Relaxed structures from a DFT study of Cl substituting for Al at the coincidence interface of Al3Sc(111) with two sheets of graphene

They can include metastable forms and reference structures, such as a clean host or a free molecule. Learned potentials proposed many of the starting structures, and made any amorphous part.

A periodic cell (Al53C64ClSc18), relaxed in r2SCAN+rVV10 with the first 44 atoms held:
136
Lattice="8.6554 4.9972 0 -8.6554 4.9972 0 0 0 22.6063" pbc="T T T"
C -0.731 1.244 16.466
C 2.155 1.244 16.472
C -2.894 2.493 16.453
C -0.009 2.493 16.47
C 1.433 2.492 16.475
C 4.319 2.493 16.47
C -5.058 3.741 16.466
C -2.172 3.741 16.467
C -0.73 3.742 16.472
C 2.155 3.742 16.477
C 3.598 3.743 16.466
C 6.482 3.743 16.467
C -7.221 4.992 16.475
C -4.337 4.991 16.477
C -2.893 4.991 16.479
C -0.01 4.992 16.477
C 1.433 4.992 16.479
C 4.319 4.992 16.453
C 5.761 4.992 16.453
C 8.646 4.992 16.477
C -5.058 6.242 16.475
C -2.172 6.242 16.477
C -0.73 6.241 16.475
C 2.155 6.242 16.467
C 3.598 6.241 16.453
C 6.482 6.241 16.453
C -2.894 7.49 16.472
C -0.008 7.489 16.477
C 1.434 7.49 16.472
C 4.319 7.49 16.453
C -0.73 8.739 16.479
C 2.155 8.739 16.47
Al -2.2 2.061 20.087
Al 0.738 2.064 20.078
Al -6.503 4.604 20.078
Al -0.728 4.604 20.079
Al 5.04 4.607 20.087
Al -5.081 7.057 20.078
Al -2.149 7.057 20.079
Al 0.686 7.061 20.079
Al 3.625 7.058 20.087
Sc -3.615 4.575 20.22
Sc 2.155 4.575 20.22
Sc 7.925 4.575 20.22
Al -0.735 1.262 2.313
Sc 2.145 1.258 2.295
Al -5.063 3.754 2.299
Al -2.174 3.753 2.307
Al 0.703 3.754 2.313
Al 3.586 3.759 2.299
Al 6.485 3.762 2.296
Sc -0.733 6.25 2.295
Al 2.148 6.245 2.296
Al -3.618 6.254 2.297
Sc 5.039 6.254 2.296
Al 0.701 8.756 2.298
Al 3.583 2.1 4.646
Al -6.515 4.595 4.645
Sc -3.637 4.602 4.645
Al -2.165 2.106 4.673
Al 0.697 2.1 4.688
Al -0.738 4.573 4.673
Sc 2.153 4.597 4.672
Al 5.04 4.605 4.66
Sc 7.918 4.588 4.672
Al -2.165 7.083 4.661
Al 0.698 7.079 4.657
Al 3.606 7.083 4.661
Al -3.655 2.946 6.988
Al 2.173 2.946 7.03
Sc 5.046 2.942 6.959
Al -7.948 5.403 7.027
Al -5.062 5.426 7.013
Al -2.206 5.45 6.99
Sc 2.143 7.912 6.957
Al 0.716 5.405 7.075
Al 3.582 5.417 7.095
Al 6.503 5.435 7.076
Al -0.73 7.948 7.1
Sc -0.764 2.949 7.157
Sc -6.466 6.244 9.338
Al -0.577 0.997 9.447
Sc -0.792 6.069 9.395
Sc 5.178 6.415 9.399
Al -5.152 3.778 9.451
Al 1.022 3.764 9.458
Al 3.706 3.828 9.52
Al -3.675 6.339 9.457
Al 2.214 6.25 9.524
Al 0.708 8.634 9.531
Al -2.131 8.716 9.529
Cl -1.954 3.633 10.038
C -2.069 1.259 13.137
C 0.813 1.258 13.133
C -4.235 2.509 13.135
C 0.092 2.508 13.147
C 2.979 2.508 13.132
C -6.399 3.756 13.144
C 0.814 3.756 13.145
C 2.257 3.757 13.139
C 5.142 3.756 13.139
C -8.563 5.005 13.144
C -5.676 5.005 13.135
C -4.234 5.006 13.149
C 2.978 5.006 13.138
C 4.42 5.005 13.13
C 7.307 5.005 13.142
C -6.399 6.255 13.125
C -3.514 6.255 13.149
C 2.257 6.255 13.144
C 5.142 6.255 13.123
C -4.235 7.504 13.141
C 2.977 7.505 13.141
C -2.071 8.754 13.145
C 0.814 8.753 13.148
C -1.349 2.508 13.161
C -3.512 3.757 13.158
C -2.071 3.756 13.175
C -1.35 5.005 13.166
C 0.093 5.006 13.155
C -2.071 6.255 13.158
C 0.814 6.255 13.154
C -1.349 7.504 13.155
C 0.093 7.504 13.157
Al 0.732 0.432 22.513
Al -3.615 2.888 22.517
Al 2.152 2.887 22.515
Al -5.083 5.428 22.514
Al -2.149 5.428 22.512
Al 0.691 5.426 22.516
Al 3.618 5.428 22.513
Al 6.463 5.427 22.516
Al -0.732 7.886 22.514
Sc -0.73 2.916 22.582
Sc 5.04 2.915 22.576
Sc 2.155 7.913 22.576

A periodic cell (Al53C64ClSc18), relaxed in r2SCAN+rVV10 with the first 44 atoms held:
136
Lattice="8.6554 4.9972 0 -8.6554 4.9972 0 0 0 22.6063" pbc="T T T"
C -0.731 1.244 16.466
C 2.155 1.244 16.472
C -2.894 2.493 16.453
C -0.009 2.493 16.47
C 1.433 2.492 16.475
C 4.319 2.493 16.47
C -5.058 3.741 16.466
C -2.172 3.741 16.467
C -0.73 3.742 16.472
C 2.155 3.742 16.477
C 3.598 3.743 16.466
C 6.482 3.743 16.467
C -7.221 4.992 16.475
C -4.337 4.991 16.477
C -2.893 4.991 16.479
C -0.01 4.992 16.477
C 1.433 4.992 16.479
C 4.319 4.992 16.453
C 5.761 4.992 16.453
C 8.646 4.992 16.477
C -5.058 6.242 16.475
C -2.172 6.242 16.477
C -0.73 6.241 16.475
C 2.155 6.242 16.467
C 3.598 6.241 16.453
C 6.482 6.241 16.453
C -2.894 7.49 16.472
C -0.008 7.489 16.477
C 1.434 7.49 16.472
C 4.319 7.49 16.453
C -0.73 8.739 16.479
C 2.155 8.739 16.47
Al -2.2 2.061 20.087
Al 0.738 2.064 20.078
Al -6.503 4.604 20.078
Al -0.728 4.604 20.079
Al 5.04 4.607 20.087
Al -5.081 7.057 20.078
Al -2.149 7.057 20.079
Al 0.686 7.061 20.079
Al 3.625 7.058 20.087
Sc -3.615 4.575 20.22
Sc 2.155 4.575 20.22
Sc 7.925 4.575 20.22
Al -0.732 1.246 2.3
Sc 2.155 1.254 2.296
Al 3.599 3.749 2.313
Al 6.474 3.748 2.315
Al -5.061 3.752 2.299
Al -2.176 3.753 2.297
Al 0.72 3.754 2.297
Al 2.153 6.243 2.3
Sc 5.039 6.244 2.299
Al -3.617 6.254 2.308
Sc -0.734 6.252 2.296
Al 0.699 8.751 2.296
Al -2.173 2.079 4.647
Sc -3.618 4.571 4.647
Al 3.594 7.076 4.65
Al 0.726 2.087 4.661
Al 3.613 2.097 4.673
Al -6.505 4.6 4.663
Al -0.732 4.6 4.661
Sc 2.147 4.588 4.672
Al 5.037 4.574 4.687
Sc 7.925 4.588 4.672
Al -2.193 7.093 4.673
Al 0.695 7.083 4.662
Al -3.618 2.939 7.022
Sc -0.715 2.93 6.959
Al -5.07 5.39 6.991
Al -2.17 5.389 6.99
Al 3.568 5.438 7.036
Al 6.504 5.439 7.036
Sc 2.133 7.926 6.962
Al 0.691 0.423 7.099
Al 2.17 2.951 7.08
Al 0.725 5.422 7.097
Al -0.753 7.95 7.081
Sc -3.619 7.891 7.16
Sc 5.035 6.31 9.342
Sc -6.307 6.315 9.404
Sc -0.931 6.314 9.402
Al -0.625 1.332 9.521
Al -5.094 3.684 9.456
Al -2.143 3.685 9.457
Al 0.693 3.822 9.526
Al 3.439 4.037 9.458
Al 6.633 4.039 9.461
Al 2.045 6.33 9.527
Al 0.724 8.825 9.524
Cl -3.621 6.521 10.034
C 0.048 0.111 13.139
C -2.114 1.361 13.13
C 0.769 1.361 13.131
C 2.213 1.361 13.125
C -4.279 2.611 13.132
C -1.393 2.61 13.139
C 0.048 2.61 13.139
C 2.936 2.611 13.137
C -6.443 3.859 13.141
C -3.557 3.86 13.147
C -2.116 3.859 13.148
C 0.77 3.859 13.143
C 2.212 3.861 13.141
C 5.098 3.858 13.146
C 6.54 3.86 13.145
C -5.72 5.107 13.136
C 2.933 5.109 13.142
C 4.376 5.108 13.131
C 7.262 5.108 13.138
C 2.212 6.358 13.146
C 5.098 6.358 13.121
C 2.934 7.607 13.141
C 0.77 8.856 13.144
C 4.377 2.61 13.161
C -4.278 5.109 13.158
C -1.394 5.108 13.156
C 0.049 5.109 13.154
C -3.558 6.358 13.175
C -2.116 6.358 13.166
C 0.77 6.358 13.154
C -1.394 7.607 13.154
C 0.049 7.607 13.154
Al 0.733 0.43 22.512
Al -3.616 2.885 22.516
Al 2.155 2.888 22.518
Al -5.08 5.428 22.513
Al -2.152 5.429 22.514
Al 0.691 5.426 22.514
Al 3.62 5.427 22.515
Al 6.462 5.425 22.516
Al -0.733 7.887 22.517
Sc -0.729 2.917 22.578
Sc 5.04 2.916 22.583
Sc 2.153 7.914 22.578

A periodic cell (Al53C64ClSc18), relaxed in r2SCAN+rVV10 with the first 44 atoms held:
136
Lattice="8.6554 4.9972 0 -8.6554 4.9972 0 0 0 22.6063" pbc="T T T"
C -0.731 1.244 16.466
C 2.155 1.244 16.472
C -2.894 2.493 16.453
C -0.009 2.493 16.47
C 1.433 2.492 16.475
C 4.319 2.493 16.47
C -5.058 3.741 16.466
C -2.172 3.741 16.467
C -0.73 3.742 16.472
C 2.155 3.742 16.477
C 3.598 3.743 16.466
C 6.482 3.743 16.467
C -7.221 4.992 16.475
C -4.337 4.991 16.477
C -2.893 4.991 16.479
C -0.01 4.992 16.477
C 1.433 4.992 16.479
C 4.319 4.992 16.453
C 5.761 4.992 16.453
C 8.646 4.992 16.477
C -5.058 6.242 16.475
C -2.172 6.242 16.477
C -0.73 6.241 16.475
C 2.155 6.242 16.467
C 3.598 6.241 16.453
C 6.482 6.241 16.453
C -2.894 7.49 16.472
C -0.008 7.489 16.477
C 1.434 7.49 16.472
C 4.319 7.49 16.453
C -0.73 8.739 16.479
C 2.155 8.739 16.47
Al -2.2 2.061 20.087
Al 0.738 2.064 20.078
Al -6.503 4.604 20.078
Al -0.728 4.604 20.079
Al 5.04 4.607 20.087
Al -5.081 7.057 20.078
Al -2.149 7.057 20.079
Al 0.686 7.061 20.079
Al 3.625 7.058 20.087
Sc -3.615 4.575 20.22
Sc 2.155 4.575 20.22
Sc 7.925 4.575 20.22
Al -0.734 1.256 2.309
Sc 2.15 1.253 2.296
Al -2.173 3.748 2.314
Al 0.703 3.747 2.315
Al -5.052 3.752 2.298
Al 3.582 3.752 2.296
Al 6.477 3.751 2.299
Al -3.62 6.241 2.3
Sc -0.733 6.242 2.3
Al 2.151 6.242 2.3
Sc 5.038 6.25 2.296
Al 0.707 8.749 2.297
Al 0.709 7.075 4.649
Sc -0.736 9.566 4.647
Al -2.16 2.095 4.673
Al 0.69 2.094 4.673
Al 3.578 2.084 4.662
Al -6.505 4.598 4.661
Sc -3.625 4.585 4.672
Al -0.736 4.572 4.688
Sc 2.152 4.586 4.673
Al 5.033 4.598 4.663
Al -2.179 7.074 4.651
Al 3.608 7.082 4.662
Sc 5.015 2.927 6.964
Al -7.942 5.387 6.987
Al -2.207 5.434 7.039
Al 0.73 5.435 7.038
Al 6.467 5.388 6.989
Al -0.737 7.935 7.024
Sc 2.166 7.925 6.962
Al -3.603 2.948 7.08
Al 2.129 2.95 7.081
Al -5.048 5.42 7.095
Al 3.573 5.418 7.098
Sc -0.738 2.89 7.163
Sc -0.74 6.306 9.343
Sc 1.951 1.313 9.4
Sc 5.228 6.31 9.401
Al -5.082 3.819 9.518
Al 3.604 3.822 9.517
Al -2.335 4.031 9.467
Al 0.858 4.034 9.466
Al -3.73 6.325 9.53
Al 2.257 6.325 9.531
Al -2.214 8.678 9.464
Al 0.737 8.679 9.46
Cl -0.73 1.505 10.024
C 0.083 0.139 13.143
C -2.079 1.389 13.138
C 0.804 1.389 13.135
C 2.247 1.389 13.127
C -4.245 2.64 13.134
C -1.358 2.639 13.146
C 0.083 2.639 13.145
C 2.97 2.639 13.135
C 4.412 2.639 13.142
C -6.408 3.887 13.145
C -3.523 3.888 13.141
C -2.08 3.887 13.144
C 0.805 3.887 13.145
C 2.248 3.888 13.143
C 5.133 3.887 13.142
C 6.575 3.888 13.146
C -5.686 5.135 13.135
C -4.244 5.137 13.141
C -1.358 5.137 13.15
C 2.969 5.137 13.142
C 4.41 5.136 13.134
C 7.297 5.136 13.143
C -3.522 6.386 13.144
C 2.247 6.386 13.147
C 5.133 6.386 13.125
C 2.968 7.635 13.143
C 0.805 8.884 13.148
C 0.084 5.138 13.152
C -2.08 6.386 13.151
C 0.805 6.386 13.155
C -1.358 7.635 13.153
C 0.083 7.635 13.156
Al 0.732 0.431 22.514
Al -3.616 2.888 22.519
Al 2.152 2.889 22.517
Al -5.081 5.425 22.514
Al -2.15 5.426 22.515
Al 0.69 5.425 22.515
Al 3.616 5.426 22.513
Al 6.46 5.427 22.515
Al -0.732 7.881 22.515
Sc -0.731 2.915 22.584
Sc 5.037 2.916 22.578
Sc 2.154 7.913 22.578

A periodic cell (Al53C64ClSc18), relaxed in r2SCAN+rVV10 with the first 44 atoms held:
136
Lattice="8.6554 4.9972 0 -8.6554 4.9972 0 0 0 22.6063" pbc="T T T"
C -0.731 1.244 16.466
C 2.155 1.244 16.472
C -2.894 2.493 16.453
C -0.009 2.493 16.47
C 1.433 2.492 16.475
C 4.319 2.493 16.47
C -5.058 3.741 16.466
C -2.172 3.741 16.467
C -0.73 3.742 16.472
C 2.155 3.742 16.477
C 3.598 3.743 16.466
C 6.482 3.743 16.467
C -7.221 4.992 16.475
C -4.337 4.991 16.477
C -2.893 4.991 16.479
C -0.01 4.992 16.477
C 1.433 4.992 16.479
C 4.319 4.992 16.453
C 5.761 4.992 16.453
C 8.646 4.992 16.477
C -5.058 6.242 16.475
C -2.172 6.242 16.477
C -0.73 6.241 16.475
C 2.155 6.242 16.467
C 3.598 6.241 16.453
C 6.482 6.241 16.453
C -2.894 7.49 16.472
C -0.008 7.489 16.477
C 1.434 7.49 16.472
C 4.319 7.49 16.453
C -0.73 8.739 16.479
C 2.155 8.739 16.47
Al -2.2 2.061 20.087
Al 0.738 2.064 20.078
Al -6.503 4.604 20.078
Al -0.728 4.604 20.079
Al 5.04 4.607 20.087
Al -5.081 7.057 20.078
Al -2.149 7.057 20.079
Al 0.686 7.061 20.079
Al 3.625 7.058 20.087
Sc -3.615 4.575 20.22
Sc 2.155 4.575 20.22
Sc 7.925 4.575 20.22
Al -0.736 1.26 2.295
Sc 2.147 1.256 2.283
Al -5.06 3.754 2.288
Al -2.176 3.753 2.296
Al 0.708 3.756 2.296
Al 3.587 3.757 2.288
Al 6.481 3.758 2.284
Sc -0.735 6.25 2.283
Al 2.149 6.248 2.287
Al -3.618 6.253 2.289
Sc 5.038 6.253 2.293
Al 0.7 8.754 2.282
Al 3.59 2.099 4.632
Al -6.511 4.592 4.625
Sc -3.631 4.592 4.643
Al -0.738 4.579 4.649
Al 5.037 4.591 4.645
Sc 7.913 4.593 4.643
Al 0.697 7.085 4.633
Al -2.173 2.101 4.661
Al 0.702 2.095 4.652
Sc 2.153 4.598 4.657
Al -2.168 7.082 4.651
Al 3.609 7.083 4.656
Sc 2.149 7.923 6.929
Al 2.162 2.937 6.991
Sc 5.033 2.939 6.965
Al -7.949 5.402 6.991
Al -5.066 5.423 6.993
Al -2.202 5.435 7
Al 0.71 5.412 7.039
Al 6.485 5.432 7.047
Al -0.728 7.978 7.041
Sc -0.742 2.924 7.052
Al -3.621 2.975 7.062
Al 3.571 5.426 7.074
Sc 2.167 1.257 9.308
Sc -0.747 6.242 9.313
Al -0.62 0.994 9.371
Al -5.08 3.787 9.419
Al 0.941 3.787 9.407
Al -3.676 6.318 9.416
Sc 5.111 6.315 9.395
Al 3.638 3.806 9.523
Al 2.199 6.263 9.463
Al -2.158 8.741 9.508
Al 0.753 8.695 9.48
Cl -1.204 4.066 10.357
C 2.258 1.379 13.146
C 4.421 5.125 13.146
C 5.143 6.376 13.145
C 0.094 0.128 13.162
C -2.067 1.379 13.164
C 0.815 1.379 13.157
C -4.234 2.63 13.159
C -1.348 2.628 13.209
C 0.094 2.628 13.19
C 2.98 2.629 13.153
C 4.423 2.628 13.161
C -6.397 3.877 13.159
C -3.511 3.878 13.194
C -2.071 3.877 13.237
C 0.815 3.877 13.194
C 2.258 3.878 13.167
C 5.144 3.876 13.156
C 6.587 3.877 13.164
C -5.675 5.126 13.153
C -4.233 5.127 13.178
C -1.349 5.127 13.241
C 0.094 5.127 13.219
C 2.979 5.126 13.16
C 7.309 5.125 13.161
C -3.512 6.375 13.181
C -2.069 6.375 13.206
C 0.815 6.375 13.19
C 2.258 6.376 13.168
C -1.348 7.624 13.183
C 0.094 7.625 13.181
C 2.979 7.625 13.159
C 0.816 8.874 13.164
Al 0.731 0.431 22.507
Al -3.615 2.886 22.512
Al 2.152 2.887 22.509
Al -5.082 5.427 22.509
Al -2.15 5.427 22.508
Al 0.691 5.426 22.51
Al 3.617 5.428 22.51
Al 6.459 5.428 22.511
Al -0.732 7.884 22.508
Sc -0.73 2.916 22.573
Sc 5.038 2.914 22.567
Sc 2.155 7.913 22.567

A periodic cell (Al53C64ClSc18), relaxed in r2SCAN+rVV10 with the first 44 atoms held:
136
Lattice="8.6554 4.9972 0 -8.6554 4.9972 0 0 0 22.6063" pbc="T T T"
C -0.731 1.244 16.466
C 2.155 1.244 16.472
C -2.894 2.493 16.453
C -0.009 2.493 16.47
C 1.433 2.492 16.475
C 4.319 2.493 16.47
C -5.058 3.741 16.466
C -2.172 3.741 16.467
C -0.73 3.742 16.472
C 2.155 3.742 16.477
C 3.598 3.743 16.466
C 6.482 3.743 16.467
C -7.221 4.992 16.475
C -4.337 4.991 16.477
C -2.893 4.991 16.479
C -0.01 4.992 16.477
C 1.433 4.992 16.479
C 4.319 4.992 16.453
C 5.761 4.992 16.453
C 8.646 4.992 16.477
C -5.058 6.242 16.475
C -2.172 6.242 16.477
C -0.73 6.241 16.475
C 2.155 6.242 16.467
C 3.598 6.241 16.453
C 6.482 6.241 16.453
C -2.894 7.49 16.472
C -0.008 7.489 16.477
C 1.434 7.49 16.472
C 4.319 7.49 16.453
C -0.73 8.739 16.479
C 2.155 8.739 16.47
Al -2.2 2.061 20.087
Al 0.738 2.064 20.078
Al -6.503 4.604 20.078
Al -0.728 4.604 20.079
Al 5.04 4.607 20.087
Al -5.081 7.057 20.078
Al -2.149 7.057 20.079
Al 0.686 7.061 20.079
Al 3.625 7.058 20.087
Sc -3.615 4.575 20.22
Sc 2.155 4.575 20.22
Sc 7.925 4.575 20.22
Al -0.733 1.249 2.289
Sc 2.154 1.256 2.293
Al -5.06 3.755 2.289
Al -2.176 3.754 2.289
Al 0.715 3.753 2.285
Al 3.596 3.751 2.295
Al 6.48 3.752 2.297
Al 2.151 6.245 2.283
Sc 5.039 6.247 2.286
Al -3.617 6.253 2.296
Sc -0.735 6.251 2.284
Al 0.703 8.752 2.285
Al -2.171 2.086 4.632
Al 0.713 2.091 4.644
Sc -3.623 4.581 4.644
Al -0.735 4.599 4.648
Sc 2.148 4.582 4.644
Al -2.187 7.091 4.648
Al 0.701 7.081 4.636
Al 3.594 7.082 4.629
Al 3.605 2.092 4.661
Al -6.502 4.605 4.657
Al 5.035 4.581 4.651
Sc 7.927 4.589 4.657
Sc 2.148 7.927 6.933
Al -3.621 2.935 6.999
Sc -0.726 2.922 6.962
Al -2.178 5.4 6.998
Al 0.751 5.409 7.038
Al 3.569 5.438 6.995
Al 6.492 5.434 6.994
Al -0.747 7.941 7.043
Al 0.696 0.411 7.074
Al 2.159 2.937 7.05
Sc 5.028 2.926 7.053
Al -5.029 5.406 7.061
Sc -0.759 6.265 9.317
Sc 5.034 6.283 9.309
Sc 2.23 1.308 9.397
Al -5.051 3.738 9.421
Al -2.159 3.69 9.416
Al 3.414 3.998 9.375
Al 6.616 3.957 9.404
Al -0.675 1.286 9.529
Al 0.699 3.786 9.51
Al 2.118 6.338 9.478
Al 0.729 8.805 9.459
Cl -2.869 6.959 10.362
C 0.827 1.404 13.149
C 5.156 6.401 13.141
C 0.107 0.154 13.164
C -2.056 1.404 13.152
C 2.27 1.404 13.15
C -4.221 2.654 13.151
C -1.335 2.653 13.16
C 0.106 2.654 13.158
C 2.994 2.654 13.166
C 4.435 2.653 13.21
C -6.385 3.902 13.161
C -3.499 3.902 13.178
C -2.057 3.903 13.181
C 0.828 3.903 13.162
C 2.27 3.904 13.16
C 5.156 3.901 13.187
C 6.598 3.902 13.194
C -5.662 5.15 13.162
C -4.22 5.152 13.197
C -1.336 5.152 13.208
C 0.106 5.153 13.183
C 2.991 5.152 13.158
C 4.434 5.151 13.153
C 7.32 5.151 13.168
C -3.5 6.4 13.241
C -2.057 6.4 13.246
C 0.828 6.401 13.18
C 2.27 6.401 13.161
C -1.336 7.649 13.222
C 0.106 7.65 13.192
C 2.992 7.65 13.157
C 0.828 8.899 13.17
Al 0.733 0.431 22.508
Al -3.617 2.887 22.511
Al 2.154 2.886 22.511
Al -5.081 5.429 22.509
Al -2.153 5.43 22.508
Al 0.69 5.427 22.508
Al 3.62 5.428 22.508
Al 6.462 5.427 22.509
Al -0.732 7.887 22.511
Sc -0.73 2.918 22.569
Sc 5.04 2.917 22.574
Sc 2.154 7.915 22.568

A periodic cell (Al53C64ClSc18), relaxed in r2SCAN+rVV10 with the first 44 atoms held:
136
Lattice="8.6554 4.9972 0 -8.6554 4.9972 0 0 0 22.6063" pbc="T T T"
C -0.731 1.244 16.466
C 2.155 1.244 16.472
C -2.894 2.493 16.453
C -0.009 2.493 16.47
C 1.433 2.492 16.475
C 4.319 2.493 16.47
C -5.058 3.741 16.466
C -2.172 3.741 16.467
C -0.73 3.742 16.472
C 2.155 3.742 16.477
C 3.598 3.743 16.466
C 6.482 3.743 16.467
C -7.221 4.992 16.475
C -4.337 4.991 16.477
C -2.893 4.991 16.479
C -0.01 4.992 16.477
C 1.433 4.992 16.479
C 4.319 4.992 16.453
C 5.761 4.992 16.453
C 8.646 4.992 16.477
C -5.058 6.242 16.475
C -2.172 6.242 16.477
C -0.73 6.241 16.475
C 2.155 6.242 16.467
C 3.598 6.241 16.453
C 6.482 6.241 16.453
C -2.894 7.49 16.472
C -0.008 7.489 16.477
C 1.434 7.49 16.472
C 4.319 7.49 16.453
C -0.73 8.739 16.479
C 2.155 8.739 16.47
Al -2.2 2.061 20.087
Al 0.738 2.064 20.078
Al -6.503 4.604 20.078
Al -0.728 4.604 20.079
Al 5.04 4.607 20.087
Al -5.081 7.057 20.078
Al -2.149 7.057 20.079
Al 0.686 7.061 20.079
Al 3.625 7.058 20.087
Sc -3.615 4.575 20.22
Sc 2.155 4.575 20.22
Sc 7.925 4.575 20.22
Al -0.734 1.253 2.297
Sc 2.148 1.252 2.284
Al -2.176 3.748 2.297
Al 0.708 3.75 2.298
Al -5.058 3.75 2.286
Al 3.586 3.752 2.287
Al 6.479 3.753 2.289
Al -3.622 6.241 2.284
Sc -0.734 6.245 2.287
Al 2.15 6.244 2.29
Sc 5.037 6.25 2.294
Al 0.706 8.749 2.289
Al 0.695 2.091 4.649
Al 3.583 2.08 4.638
Al -6.508 4.595 4.649
Sc -3.625 4.578 4.646
Sc 7.914 4.577 4.644
Al -2.179 7.078 4.63
Al 0.711 7.08 4.634
Al 3.595 7.085 4.646
Al -2.168 2.088 4.663
Al -0.738 4.577 4.654
Sc 2.154 4.585 4.658
Al 5.035 4.601 4.659
Sc 5.029 2.926 6.936
Al 2.134 2.94 7.045
Al -7.95 5.396 6.994
Al -5.023 5.405 7.04
Al -2.205 5.433 6.998
Al 0.718 5.429 6.998
Al -0.74 7.929 7.001
Sc 2.156 7.915 6.964
Al -3.614 2.932 7.053
Sc -0.746 2.919 7.061
Al 3.577 5.404 7.076
Al 6.507 5.401 7.062
Sc 2.118 1.265 9.318
Sc -0.743 6.282 9.31
Al -2.362 3.999 9.386
Al 0.835 3.954 9.415
Sc 5.111 6.301 9.399
Al -2.173 8.732 9.427
Al 0.72 8.684 9.417
Al -5.078 3.783 9.505
Al 3.605 3.803 9.458
Al -3.66 6.336 9.483
Al 2.207 6.281 9.54
Cl -0.026 1.924 10.322
C -4.259 2.621 13.149
C 4.397 5.116 13.143
C 5.119 6.367 13.138
C 0.071 0.121 13.2
C -2.092 1.371 13.167
C 0.791 1.369 13.229
C 2.232 1.37 13.189
C -1.372 2.62 13.203
C 0.07 2.62 13.237
C 2.956 2.619 13.172
C 4.398 2.619 13.16
C -6.422 3.868 13.171
C -3.536 3.869 13.16
C -2.094 3.868 13.177
C 0.791 3.867 13.202
C 2.233 3.868 13.177
C 5.119 3.867 13.153
C 6.562 3.869 13.162
C -5.7 5.117 13.168
C -4.258 5.118 13.161
C -1.373 5.118 13.176
C 0.07 5.118 13.182
C 2.954 5.117 13.157
C 7.284 5.117 13.175
C -3.536 6.367 13.161
C -2.094 6.367 13.166
C 0.791 6.367 13.171
C 2.233 6.367 13.162
C -1.372 7.616 13.167
C 0.07 7.616 13.172
C 2.954 7.616 13.158
C 0.791 8.866 13.179
Al 0.731 0.432 22.508
Al -3.618 2.886 22.513
Al 2.152 2.889 22.511
Al -5.082 5.425 22.508
Al -2.151 5.426 22.508
Al 0.689 5.426 22.508
Al 3.616 5.426 22.51
Al 6.459 5.428 22.511
Al -0.733 7.882 22.511
Sc -0.731 2.916 22.575
Sc 5.038 2.916 22.569
Sc 2.153 7.913 22.569

A periodic cell (Al53C64ClSc18), relaxed in r2SCAN+rVV10 with the first 44 atoms held:
136
Lattice="8.6554 4.9972 0 -8.6554 4.9972 0 0 0 22.6063" pbc="T T T"
C -0.731 1.244 16.466
C 2.155 1.244 16.472
C -2.894 2.493 16.453
C -0.009 2.493 16.47
C 1.433 2.492 16.475
C 4.319 2.493 16.47
C -5.058 3.741 16.466
C -2.172 3.741 16.467
C -0.73 3.742 16.472
C 2.155 3.742 16.477
C 3.598 3.743 16.466
C 6.482 3.743 16.467
C -7.221 4.992 16.475
C -4.337 4.991 16.477
C -2.893 4.991 16.479
C -0.01 4.992 16.477
C 1.433 4.992 16.479
C 4.319 4.992 16.453
C 5.761 4.992 16.453
C 8.646 4.992 16.477
C -5.058 6.242 16.475
C -2.172 6.242 16.477
C -0.73 6.241 16.475
C 2.155 6.242 16.467
C 3.598 6.241 16.453
C 6.482 6.241 16.453
C -2.894 7.49 16.472
C -0.008 7.489 16.477
C 1.434 7.49 16.472
C 4.319 7.49 16.453
C -0.73 8.739 16.479
C 2.155 8.739 16.47
Al -2.2 2.061 20.087
Al 0.738 2.064 20.078
Al -6.503 4.604 20.078
Al -0.728 4.604 20.079
Al 5.04 4.607 20.087
Al -5.081 7.057 20.078
Al -2.149 7.057 20.079
Al 0.686 7.061 20.079
Al 3.625 7.058 20.087
Sc -3.615 4.575 20.22
Sc 2.155 4.575 20.22
Sc 7.925 4.575 20.22
Al -0.733 1.249 2.279
Sc 2.153 1.254 2.275
Al 6.474 3.749 2.293
Al -5.062 3.755 2.287
Al -2.175 3.753 2.284
Al 0.715 3.757 2.284
Al 3.591 3.754 2.289
Sc 5.036 6.247 2.287
Al -3.617 6.251 2.29
Sc -0.733 6.253 2.29
Al 2.152 6.25 2.287
Al 0.703 8.751 2.28
Al -2.17 2.084 4.625
Al 0.719 2.084 4.624
Al 3.604 2.098 4.628
Al -6.504 4.596 4.638
Sc -3.609 4.578 4.636
Sc 2.147 4.597 4.649
Sc 7.915 4.583 4.636
Al 3.591 7.091 4.641
Al -0.729 4.603 4.653
Al 5.035 4.586 4.652
Al -2.18 7.082 4.657
Al 0.707 7.095 4.654
Sc -0.704 2.911 6.934
Al -5.069 5.429 6.935
Al 0.654 0.408 7.002
Al -3.592 2.934 7.003
Al 2.163 2.949 7.012
Sc 5.028 2.925 7.032
Al 6.503 5.414 7.017
Al 3.555 5.451 7.018
Sc 2.153 7.967 6.999
Al -2.205 5.391 7.051
Al 0.722 5.422 7.068
Al -0.748 7.926 7.051
Sc 2.148 1.266 9.273
Sc 5.026 6.25 9.321
Al -5.005 3.653 9.397
Al 3.443 3.911 9.365
Al 6.552 3.864 9.402
Sc -0.82 6.245 9.391
Al -0.724 1.216 9.473
Al -2.087 3.59 9.452
Al 0.691 3.778 9.486
Al 2.092 6.278 9.54
Al 0.654 8.76 9.459
Cl -4.421 5.689 10.404
C 0.064 0.091 13.175
C -2.099 1.341 13.159
C 0.786 1.34 13.177
C 2.228 1.339 13.204
C -4.264 2.591 13.182
C -1.378 2.59 13.168
C 0.064 2.59 13.168
C 2.95 2.589 13.192
C 4.393 2.589 13.208
C -6.427 3.839 13.201
C -3.542 3.84 13.219
C -2.1 3.838 13.191
C 0.786 3.839 13.169
C 2.228 3.839 13.172
C 5.114 3.838 13.174
C 6.556 3.84 13.172
C -5.706 5.087 13.239
C -1.378 5.087 13.188
C 0.064 5.088 13.174
C 2.949 5.088 13.165
C 4.391 5.087 13.156
C 7.277 5.088 13.165
C -3.542 6.337 13.246
C -2.101 6.338 13.203
C 0.785 6.338 13.174
C 2.228 6.338 13.17
C 5.114 6.338 13.152
C -1.378 7.587 13.179
C 0.064 7.587 13.176
C 2.949 7.586 13.184
C 0.785 8.836 13.18
C -4.263 5.087 13.267
Al 0.733 0.431 22.503
Al -3.616 2.886 22.51
Al 2.153 2.889 22.508
Al -5.079 5.427 22.506
Al -2.15 5.431 22.507
Al 0.69 5.429 22.509
Al 3.619 5.429 22.507
Al 6.46 5.426 22.509
Al -0.733 7.885 22.511
Sc -0.73 2.918 22.565
Sc 5.038 2.916 22.571
Sc 2.154 7.916 22.567
